Relaxed structures from a DFT study of Hf(N(CH3)2)4 adsorbed on Hf/N-terminated HfN(100)

They can include metastable forms and reference structures, such as a clean host or a free molecule. Learned potentials proposed many of the starting structures, and made any amorphous part.

A slab (C8H24Hf61N64), relaxed in rev-vdW-DF2 with the first 60 atoms held:
157
Lattice="13.205 0 0 -6.2141 11.6514 0 0 0 27.5" pbc="T T F"
N 0.01 0 6
Hf 8.166 0.388 6
N 3.117 0.777 6
Hf 11.273 1.165 6
N 6.224 1.554 6
Hf 1.175 1.942 6
N 9.331 2.33 6
Hf 4.282 2.719 6
N -0.767 3.107 6
Hf 7.389 3.495 6
N 2.34 3.884 6
Hf 10.496 4.272 6
N 5.447 4.661 6
Hf 0.398 5.049 6
N 8.554 5.437 6
Hf 3.505 5.826 6
N -1.544 6.214 6
Hf 6.613 6.603 6
N 1.563 6.991 6
Hf -3.485 7.379 6
N 4.671 7.768 6
Hf -0.378 8.156 6
N 7.778 8.544 6
Hf 2.729 8.933 6
N -2.32 9.321 6
Hf 5.836 9.71 6
N 0.787 10.098 6
Hf -4.262 10.486 6
N 3.894 10.875 6
Hf -1.155 11.263 6
Hf 0.01 0 8.265
N 8.166 0.388 8.265
Hf 3.117 0.777 8.265
N 11.273 1.165 8.265
Hf 6.224 1.554 8.265
N 1.175 1.942 8.265
Hf 9.331 2.33 8.265
N 4.282 2.719 8.265
Hf -0.767 3.107 8.265
N 7.389 3.495 8.265
Hf 2.34 3.884 8.265
N 10.496 4.272 8.265
Hf 5.447 4.661 8.265
N 0.398 5.049 8.265
Hf 8.554 5.437 8.265
N 3.505 5.826 8.265
Hf -1.544 6.214 8.265
N 6.613 6.603 8.265
Hf 1.563 6.991 8.265
N -3.485 7.379 8.265
Hf 4.671 7.768 8.265
N -0.378 8.156 8.265
Hf 7.778 8.544 8.265
N 2.729 8.933 8.265
Hf -2.32 9.321 8.265
N 5.836 9.71 8.265
Hf 0.787 10.098 8.265
N -4.262 10.486 8.265
Hf 3.894 10.875 8.265
N -1.155 11.263 8.265
Hf 8.197 0.393 10.541
Hf 1.156 1.946 10.523
N 9.322 2.336 10.545
Hf 4.28 2.719 10.528
Hf 7.407 3.485 10.524
Hf 10.508 4.242 10.541
Hf 0.387 5.028 10.537
Hf 3.504 5.827 10.524
Hf 6.611 6.604 10.528
Hf -3.483 7.38 10.53
Hf -0.379 8.156 10.523
Hf 2.741 8.952 10.536
Hf 5.823 9.724 10.523
Hf -4.262 10.486 10.53
Hf -1.155 11.26 10.53
N -0.001 0.006 10.588
N 3.11 0.78 10.564
N 6.233 1.55 10.562
N -0.765 3.101 10.584
N 2.336 3.882 10.562
N 5.453 4.657 10.565
N 8.562 5.431 10.562
N -1.546 6.204 10.568
N 1.561 6.992 10.575
N 4.67 7.773 10.561
N 7.772 8.549 10.564
N -2.318 9.319 10.555
N 0.794 10.105 10.567
N 3.9 10.876 10.582
Hf 11.253 1.177 10.655
Hf 3.131 0.772 12.71
Hf 6.206 1.552 12.704
Hf 2.357 3.885 12.709
Hf 5.441 4.665 12.71
Hf 8.548 5.454 12.705
Hf -1.544 6.229 12.71
Hf 1.568 6.988 12.717
Hf 4.678 7.753 12.709
Hf 7.788 8.535 12.71
Hf -2.323 9.323 12.715
Hf 0.773 10.091 12.71
Hf -6.171 11.631 12.748
N 8.137 0.371 12.823
N 1.197 1.938 12.783
Hf 9.306 2.346 12.828
N 7.357 3.515 12.79
N 10.5 4.306 12.822
N 0.409 5.056 12.848
N 2.727 8.919 12.847
N 5.848 9.691 12.784
N 4.283 2.719 12.863
Hf -0.745 3.106 12.886
N 3.502 5.827 12.855
N 6.613 6.603 12.864
N -3.481 7.379 12.865
N -0.375 8.154 12.851
N -4.26 10.486 12.866
Hf 3.901 10.857 12.882
N -1.153 11.259 12.865
N 11.268 1.167 12.953
N 9.046 2.513 15.147
H 7.651 0.909 15.192
N -0.555 2.806 15.198
H 9.886 4.464 15.198
N 4.22 10.816 15.194
Hf 10.911 1.371 15.299
H 6.931 2.545 15.297
H 8.097 4.406 15.27
H 0.84 1.195 15.352
H 1.579 2.81 15.417
H 5.109 8.877 15.405
H 6.266 10.227 15.351
H -1.538 4.681 15.488
H 2.102 10.904 15.46
C 7.786 1.909 15.617
C 9.036 3.911 15.61
C 0.686 2.222 15.728
C 5.269 9.934 15.722
H 2.834 9.336 15.833
C -0.735 4.076 15.929
H 0.189 4.681 15.869
C 2.985 10.43 15.907
H 7.731 1.834 16.719
H 9.056 3.999 16.712
H 0.676 2.2 16.832
H 5.279 9.94 16.827
H -0.972 3.905 16.998
H 3.027 10.705 16.979
H 12.705 0.221 17.287
N 10.909 1.365 17.391
C 12.012 0.659 18.026
H 9.198 2.45 17.996
C 10.051 1.909 18.421
H -0.591 1.33 18.676
H 5.441 11.478 18.669
H 9.644 1.112 19.081
H 10.598 2.614 19.084

A slab (C8H24Hf61N64), relaxed in rev-vdW-DF2 with the first 60 atoms held:
157
Lattice="13.205 0 0 -6.2141 11.6514 0 0 0 27.5" pbc="T T F"
N 0.01 0 6
Hf 8.166 0.388 6
N 3.117 0.777 6
Hf 11.273 1.165 6
N 6.224 1.554 6
Hf 1.175 1.942 6
N 9.331 2.33 6
Hf 4.282 2.719 6
N -0.767 3.107 6
Hf 7.389 3.495 6
N 2.34 3.884 6
Hf 10.496 4.272 6
N 5.447 4.661 6
Hf 0.398 5.049 6
N 8.554 5.437 6
Hf 3.505 5.826 6
N -1.544 6.214 6
Hf 6.613 6.603 6
N 1.563 6.991 6
Hf -3.485 7.379 6
N 4.671 7.768 6
Hf -0.378 8.156 6
N 7.778 8.544 6
Hf 2.729 8.933 6
N -2.32 9.321 6
Hf 5.836 9.71 6
N 0.787 10.098 6
Hf -4.262 10.486 6
N 3.894 10.875 6
Hf -1.155 11.263 6
Hf 0.01 0 8.265
N 8.166 0.388 8.265
Hf 3.117 0.777 8.265
N 11.273 1.165 8.265
Hf 6.224 1.554 8.265
N 1.175 1.942 8.265
Hf 9.331 2.33 8.265
N 4.282 2.719 8.265
Hf -0.767 3.107 8.265
N 7.389 3.495 8.265
Hf 2.34 3.884 8.265
N 10.496 4.272 8.265
Hf 5.447 4.661 8.265
N 0.398 5.049 8.265
Hf 8.554 5.437 8.265
N 3.505 5.826 8.265
Hf -1.544 6.214 8.265
N 6.613 6.603 8.265
Hf 1.563 6.991 8.265
N -3.485 7.379 8.265
Hf 4.671 7.768 8.265
N -0.378 8.156 8.265
Hf 7.778 8.544 8.265
N 2.729 8.933 8.265
Hf -2.32 9.321 8.265
N 5.836 9.71 8.265
Hf 0.787 10.098 8.265
N -4.262 10.486 8.265
Hf 3.894 10.875 8.265
N -1.155 11.263 8.265
Hf 8.146 0.38 10.525
Hf 11.274 1.173 10.526
Hf 1.197 1.935 10.531
Hf 4.284 2.697 10.525
Hf 7.382 3.484 10.531
Hf 10.495 4.274 10.526
Hf 0.397 5.053 10.529
Hf 3.512 5.83 10.526
Hf 6.614 6.603 10.526
Hf -3.476 7.394 10.53
Hf -0.383 8.185 10.53
Hf 2.713 8.949 10.531
Hf 5.84 9.71 10.529
Hf -4.234 10.496 10.53
N 0.019 0.001 10.561
N 3.117 0.779 10.568
N 6.216 1.539 10.609
N 9.326 2.325 10.568
N -0.758 3.107 10.566
N 2.345 3.885 10.564
N 5.446 4.653 10.568
N 8.556 5.44 10.566
N -1.54 6.225 10.56
N 1.56 7 10.561
N 4.666 7.775 10.566
N 7.786 8.553 10.56
N -2.321 9.321 10.559
N 0.789 10.099 10.568
N 3.893 10.88 10.564
Hf -1.158 11.259 10.667
Hf 0.001 0.006 12.702
Hf 9.349 2.341 12.716
Hf -0.766 3.115 12.713
Hf 2.341 3.903 12.71
Hf 5.449 4.681 12.716
Hf 8.552 5.433 12.712
Hf -1.54 6.196 12.704
Hf 1.573 6.985 12.702
Hf 4.677 7.772 12.713
Hf 7.76 8.538 12.704
Hf 3.91 10.884 12.71
N 8.201 0.403 12.784
Hf 6.249 1.595 12.814
N 1.159 1.962 12.824
N 4.279 2.757 12.784
N -3.496 7.361 12.823
N -0.365 8.141 12.812
N 2.754 8.928 12.823
Hf -2.34 9.289 12.847
N -4.282 10.491 12.812
Hf 3.102 0.815 12.872
N 11.278 1.174 12.861
N 7.393 3.502 12.869
N 10.497 4.278 12.86
N 0.4 5.055 12.864
N 3.511 5.834 12.861
N 6.617 6.606 12.86
N 5.84 9.714 12.864
Hf 0.828 10.103 12.872
N -1.169 11.24 12.937
N -2.357 9.26 15.148
N 3.065 0.93 15.162
H -0.764 7.865 15.239
H 0.955 7.975 15.221
H -4.337 10.01 15.239
N 0.947 10.123 15.162
Hf -1.165 11.246 15.161
H -5.049 11.578 15.221
H 7.894 0.47 15.362
H 4.484 2.516 15.362
H 2.771 3.038 15.379
H 2.946 10.855 15.379
H -2.37 7.189 15.603
H -4.179 8.275 15.602
C 1.729 0.714 15.746
H 1.126 1.639 15.667
C 3.481 2.235 15.706
C -1.71 8.075 15.733
H 2.484 8.745 15.666
C 1.384 8.842 15.745
C -3.707 9.273 15.733
C 1.903 11.104 15.705
H 6.721 2.382 16.463
H 1.774 0.434 16.817
N 5.664 0.618 16.836
H 3.47 2.235 16.813
H -1.535 8.18 16.824
H 1.117 8.751 16.817
H -3.697 9.478 16.823
H 1.909 11.095 16.812
C 6.362 1.78 17.313
H -1.586 10.54 17.502
H 7.242 1.513 17.937
H 5.713 2.43 17.939
C -1.051 11.433 17.907
H 4.429 0.303 18.558
H -0.244 11.032 18.558

A slab (C8H24Hf61N64), relaxed in rev-vdW-DF2 with the first 60 atoms held:
157
Lattice="13.205 0 0 -6.2141 11.6514 0 0 0 27.5" pbc="T T F"
N 0.01 0 6
Hf 8.166 0.388 6
N 3.117 0.777 6
Hf 11.273 1.165 6
N 6.224 1.554 6
Hf 1.175 1.942 6
N 9.331 2.33 6
Hf 4.282 2.719 6
N -0.767 3.107 6
Hf 7.389 3.495 6
N 2.34 3.884 6
Hf 10.496 4.272 6
N 5.447 4.661 6
Hf 0.398 5.049 6
N 8.554 5.437 6
Hf 3.505 5.826 6
N -1.544 6.214 6
Hf 6.613 6.603 6
N 1.563 6.991 6
Hf -3.485 7.379 6
N 4.671 7.768 6
Hf -0.378 8.156 6
N 7.778 8.544 6
Hf 2.729 8.933 6
N -2.32 9.321 6
Hf 5.836 9.71 6
N 0.787 10.098 6
Hf -4.262 10.486 6
N 3.894 10.875 6
Hf -1.155 11.263 6
Hf 0.01 0 8.265
N 8.166 0.388 8.265
Hf 3.117 0.777 8.265
N 11.273 1.165 8.265
Hf 6.224 1.554 8.265
N 1.175 1.942 8.265
Hf 9.331 2.33 8.265
N 4.282 2.719 8.265
Hf -0.767 3.107 8.265
N 7.389 3.495 8.265
Hf 2.34 3.884 8.265
N 10.496 4.272 8.265
Hf 5.447 4.661 8.265
N 0.398 5.049 8.265
Hf 8.554 5.437 8.265
N 3.505 5.826 8.265
Hf -1.544 6.214 8.265
N 6.613 6.603 8.265
Hf 1.563 6.991 8.265
N -3.485 7.379 8.265
Hf 4.671 7.768 8.265
N -0.378 8.156 8.265
Hf 7.778 8.544 8.265
N 2.729 8.933 8.265
Hf -2.32 9.321 8.265
N 5.836 9.71 8.265
Hf 0.787 10.098 8.265
N -4.262 10.486 8.265
Hf 3.894 10.875 8.265
N -1.155 11.263 8.265
Hf 8.182 0.403 10.525
Hf 1.146 1.929 10.542
Hf 4.282 2.72 10.528
N -0.764 3.112 10.54
Hf 7.407 3.483 10.538
Hf 10.498 4.24 10.54
Hf 0.386 5.031 10.527
Hf 3.508 5.825 10.525
Hf 6.608 6.599 10.525
Hf -3.484 7.379 10.529
Hf -0.381 8.157 10.527
Hf 2.731 8.939 10.527
Hf 5.841 9.731 10.522
Hf -4.28 10.497 10.539
Hf -1.157 11.257 10.525
N 3.11 0.779 10.569
N 6.227 1.551 10.566
N 9.329 2.328 10.585
N 2.334 3.876 10.56
N 5.455 4.655 10.566
N 8.559 5.431 10.569
N -1.548 6.204 10.556
N 1.558 6.983 10.563
N 4.673 7.776 10.56
N 7.775 8.547 10.563
N -2.329 9.325 10.567
N 0.791 10.104 10.562
N 3.902 10.887 10.574
N -6.205 11.649 10.583
Hf 11.285 1.184 10.663
Hf 3.126 0.774 12.711
Hf 6.209 1.548 12.71
Hf 2.361 3.89 12.705
Hf 5.444 4.66 12.716
Hf 8.547 5.445 12.71
Hf -1.548 6.231 12.705
Hf 1.569 7.002 12.707
Hf 4.668 7.751 12.706
Hf 7.777 8.531 12.708
Hf -2.321 9.316 12.717
Hf 0.773 10.089 12.709
Hf 3.87 10.838 12.729
N 8.145 0.373 12.794
N 1.21 1.946 12.832
Hf -0.744 3.147 12.816
N 7.379 3.493 12.843
N 10.479 4.301 12.822
N 0.421 5.082 12.789
N 5.833 9.689 12.776
N -4.26 10.476 12.847
Hf 9.324 2.312 12.885
N 4.283 2.715 12.862
N 3.505 5.826 12.857
N 6.608 6.6 12.859
N -3.49 7.377 12.863
N -0.378 8.155 12.857
N 2.727 8.932 12.865
N -1.158 11.258 12.857
Hf 6.991 11.642 12.881
N 11.273 1.164 12.993
N -0.624 3.444 15.133
H -0.735 5.565 15.098
N 9.324 1.945 15.225
N 6.719 11.444 15.232
Hf 11.524 1.552 15.309
H 1.33 2.625 15.303
H -2.321 4.727 15.268
H 6.795 9.303 15.301
H 5.158 9.99 15.293
H 1.599 0.798 15.445
H 1.25 4.409 15.396
H 3.043 11.465 15.38
H 7.672 0.595 15.48
H 7.555 3.076 15.563
H 9.047 4.034 15.574
C -1.266 4.696 15.561
C 0.74 3.464 15.688
C 6.179 10.151 15.676
H -4.544 10.694 15.672
C 8.736 0.714 15.771
C 8.618 3.065 15.872
C -5.159 11.593 15.868
H -1.184 4.851 16.652
H 0.732 3.417 16.794
H 6.155 10.057 16.775
H 8.81 0.693 16.875
H 0.993 0.084 16.962
H 8.646 2.994 16.974
N 11.561 1.56 17.419
H 10.674 3.496 17.453
H 6.194 11.351 17.993
C 11.051 2.723 18.131
C 11.987 0.608 18.428
H 10.218 2.453 18.816
H -1.366 3.188 18.763
H 11.142 0.303 19.082
H -0.447 1.046 19.098

A slab (C8H24Hf61N64), relaxed in rev-vdW-DF2 with the first 60 atoms held:
157
Lattice="13.205 0 0 -6.2141 11.6514 0 0 0 27.5" pbc="T T F"
N 0.01 0 6
Hf 8.166 0.388 6
N 3.117 0.777 6
Hf 11.273 1.165 6
N 6.224 1.554 6
Hf 1.175 1.942 6
N 9.331 2.33 6
Hf 4.282 2.719 6
N -0.767 3.107 6
Hf 7.389 3.495 6
N 2.34 3.884 6
Hf 10.496 4.272 6
N 5.447 4.661 6
Hf 0.398 5.049 6
N 8.554 5.437 6
Hf 3.505 5.826 6
N -1.544 6.214 6
Hf 6.613 6.603 6
N 1.563 6.991 6
Hf -3.485 7.379 6
N 4.671 7.768 6
Hf -0.378 8.156 6
N 7.778 8.544 6
Hf 2.729 8.933 6
N -2.32 9.321 6
Hf 5.836 9.71 6
N 0.787 10.098 6
Hf -4.262 10.486 6
N 3.894 10.875 6
Hf -1.155 11.263 6
Hf 0.01 0 8.265
N 8.166 0.388 8.265
Hf 3.117 0.777 8.265
N 11.273 1.165 8.265
Hf 6.224 1.554 8.265
N 1.175 1.942 8.265
Hf 9.331 2.33 8.265
N 4.282 2.719 8.265
Hf -0.767 3.107 8.265
N 7.389 3.495 8.265
Hf 2.34 3.884 8.265
N 10.496 4.272 8.265
Hf 5.447 4.661 8.265
N 0.398 5.049 8.265
Hf 8.554 5.437 8.265
N 3.505 5.826 8.265
Hf -1.544 6.214 8.265
N 6.613 6.603 8.265
Hf 1.563 6.991 8.265
N -3.485 7.379 8.265
Hf 4.671 7.768 8.265
N -0.378 8.156 8.265
Hf 7.778 8.544 8.265
N 2.729 8.933 8.265
Hf -2.32 9.321 8.265
N 5.836 9.71 8.265
Hf 0.787 10.098 8.265
N -4.262 10.486 8.265
Hf 3.894 10.875 8.265
N -1.155 11.263 8.265
Hf 8.164 0.389 10.527
Hf 11.284 1.184 10.526
Hf 1.174 1.972 10.539
Hf 4.265 2.73 10.538
N -0.77 3.103 10.543
Hf 7.39 3.494 10.529
Hf 10.524 4.286 10.539
Hf 3.49 5.811 10.523
Hf 6.613 6.608 10.525
Hf -3.467 7.369 10.538
Hf -0.384 8.135 10.523
Hf 2.725 8.927 10.527
Hf 5.837 9.708 10.527
Hf -4.263 10.486 10.529
Hf -1.151 11.266 10.525
N 0.014 0.01 10.559
N 3.112 0.781 10.567
N 6.217 1.559 10.566
N 9.338 2.339 10.559
N 2.341 3.886 10.582
N 5.445 4.662 10.563
N 8.561 5.435 10.568
N -1.542 6.216 10.586
N 1.556 6.977 10.582
N 4.665 7.761 10.562
N 7.786 8.541 10.566
N -2.318 9.319 10.564
N 0.784 10.09 10.562
N 3.898 10.882 10.562
Hf 0.388 5.031 10.651
Hf 3.125 0.768 12.709
Hf 6.227 1.556 12.716
Hf 9.313 2.324 12.705
Hf 5.461 4.667 12.708
Hf 8.543 5.441 12.71
Hf 1.584 7.024 12.741
Hf 4.684 7.777 12.709
Hf 7.778 8.548 12.717
Hf -2.323 9.337 12.709
Hf 0.789 10.114 12.709
Hf 3.886 10.863 12.706
Hf -6.202 11.632 12.704
N 11.253 1.132 12.788
N 1.19 1.912 12.822
Hf -0.784 3.079 12.823
N 10.464 4.274 12.82
N 3.524 5.838 12.784
N -0.375 8.179 12.785
N 8.168 0.388 12.858
N 4.296 2.719 12.852
N 7.39 3.499 12.863
Hf 2.36 3.891 12.88
Hf -1.542 6.237 12.886
N 6.612 6.608 12.859
N -3.49 7.391 12.854
N 2.728 8.933 12.863
N 5.834 9.711 12.859
N -4.259 10.488 12.863
N -1.151 11.266 12.859
N 0.397 5.044 12.958
N -0.956 2.811 15.15
H 0.638 1.405 15.193
H 10.34 1.888 15.236
H 10.31 3.68 15.212
N 2.392 4.209 15.194
N -1.23 6.414 15.199
H 12.2 0.695 15.279
Hf 0.186 4.668 15.3
H 4.329 5.1 15.402
H 2.98 6.257 15.351
H 0.42 7.765 15.352
H -1.172 8.546 15.425
H 2.293 2.093 15.468
H 10.079 5.473 15.496
C -0.365 1.543 15.611
C 10.847 2.811 15.603
C 3.274 5.26 15.721
C -0.611 7.637 15.732
H 3.87 2.816 15.824
C 2.777 2.975 15.908
C -2.5 6.261 15.937
H -3.085 7.198 15.881
H -0.297 1.478 16.713
H 10.752 2.799 16.704
H 3.27 5.27 16.825
H -0.583 7.622 16.836
H 2.512 3.021 16.983
H -2.329 6.017 17.004
H 1.368 6.449 17.334
N 0.201 4.667 17.394
H -0.911 2.962 17.97
C 0.918 5.747 18.055
C -0.359 3.8 18.41
H 1.742 5.365 18.695
H 0.252 6.343 18.715
H 0.43 3.372 19.066
H -1.059 4.346 19.078
